Relaxed crystal structures

LaBiSe3 (Cmcm), relaxed in r2SCAN+rVV10:
{"group": "Cmcm", "cell": {"a": 4.148, "b": 13.474, "c": 10.15}, "sites": [["La", "4c", 0, 0.2486, 0.25], ["Bi", "4a", 0, 0, 0], ["Se", "4c", 0, 0.9067, 0.25], ["Se", "8f", 0, 0.3501, 0.5578]]}

Sn2P2Se6 (P21/c), relaxed in r2SCAN+rVV10:
{"group": "P2_1/c", "cell": {"a": 6.852, "b": 7.673, "c": 11.909, "beta": 124.36}, "sites": [["Sn", "4e", 0.2482, 0.128, 0.2891], ["P", "4e", 0.1224, 0.6062, 0.0673], ["Se", "4e", 0.1048, 0.1881, 0.9412], ["Se", "4e", 0.2912, 0.6985, 0.9646], ["Se", "4e", 0.3783, 0.0065, 0.7669]]}

TlBSe3 (Cc), relaxed in r2SCAN+rVV10:
{"group": "Cc", "cell": {"a": 7.247, "b": 12.111, "c": 6.184, "beta": 117.7}, "sites": [["Tl", "4a", 0, 0.1761, 0], ["B", "4a", 0.0379, 0.4765, 0.6045], ["Se", "4a", 0.2164, 0.4475, 0.9695], ["Se", "4a", 0.2714, 0.0653, 0.5414], ["Se", "4a", 0.4233, 0.1676, 0.9116]]}

Ca2P2Se6 (P21/c), relaxed in r2SCAN+rVV10:
{"group": "P2_1/c", "cell": {"a": 6.843, "b": 7.521, "c": 11.595, "beta": 124.06}, "sites": [["Ca", "4e", 0.2143, 0.1148, 0.2531], ["P", "4e", 0.1293, 0.607, 0.0639], ["Se", "4e", 0.0978, 0.1881, 0.9367], ["Se", "4e", 0.2763, 0.7025, 0.949], ["Se", "4e", 0.389, 0.0128, 0.7654]]}

TlGaSe3 (P21/c), relaxed in r2SCAN+rVV10:
{"group": "P2_1/c", "cell": {"a": 6.846, "b": 12.26, "c": 6.802, "beta": 95.78}, "sites": [["Tl", "4e", 0.2433, 0.0352, 0.2242], ["Ga", "4e", 0.3544, 0.7235, 0.357], ["Se", "4e", 0.0591, 0.6802, 0.9202], ["Se", "4e", 0.2339, 0.5661, 0.1631], ["Se", "4e", 0.5489, 0.67, 0.651]]}

TlSnSe3 (P-1), relaxed in r2SCAN+rVV10:
{"group": "P-1", "cell": {"a": 6.888, "b": 6.429, "c": 8.184, "alpha": 89.86, "beta": 115.28, "gamma": 114.35}, "sites": [["Tl", "2i", 0.2469, 0.192, 0.3522], ["Sn", "2i", 0.2244, 0.5309, 0.9178], ["Se", "2i", 0.1863, 0.6601, 0.6043], ["Se", "2i", 0.2602, 0.6913, 0.2233], ["Se", "2i", 0.2956, 0.1714, 0.9596]]}
